Relaxed point defects in LaNi5Si3 (Cmcm)

Each is one defect in a periodic cell, named by the atoms that it adds and removes. Nearby atoms may have rearranged, and its site needn't be the most stable one. Unless it was free, the lattice is the bulk crystal's, which may come from another functional.

One interstitial H atom (HLa4Ni20Si12), relaxed in r2SCAN with the lattice free:
37
Lattice="-1.8491 -5.8583 0 3.6977 0.0002 -11.6385 14.7908 0.0007 -23.277" pbc="T T T"
Ni 16.646 -0.587 -30.79
Ni 14.799 -2.307 -29.872
Si 14.794 -4.498 -29.508
Ni 14.792 -0.013 -29.097
Si 12.986 -4.491 -26.19
La 14.824 -1.908 -26.19
H 12.933 -0.427 -26.19
Ni 11.095 -5.273 -24.973
Ni 12.938 -3.571 -24.048
Si 12.945 -1.386 -23.658
Ni 11.099 -0.01 -23.285
Si 11.096 -4.499 -22.859
Ni 11.092 -2.303 -22.505
Ni 12.944 -0.585 -21.576
La 9.248 -3.938 -20.368
Si 11.097 -1.293 -20.367
Ni 9.246 -0.585 -19.165
Ni 7.394 -2.303 -18.236
Si 7.398 -4.499 -17.881
Ni 7.401 -0.01 -17.456
Si 9.247 -1.387 -17.083
Ni 9.24 -3.571 -16.692
Ni 7.398 -5.273 -15.767
Si 5.507 -4.517 -14.551
La 7.368 -1.955 -14.551
Ni 3.699 -5.283 -13.334
Ni 5.557 -3.571 -12.412
Si 5.551 -1.375 -12.044
Ni 3.699 -0.013 -11.643
Si 3.701 -4.498 -11.232
Ni 3.706 -2.307 -10.869
Ni 5.553 -0.587 -9.951
La 1.853 -3.938 -8.734
Si 3.702 -1.293 -8.735
Si 1.854 -1.376 -5.419
Ni 1.86 -3.571 -5.052
Ni 0.002 -5.283 -4.129
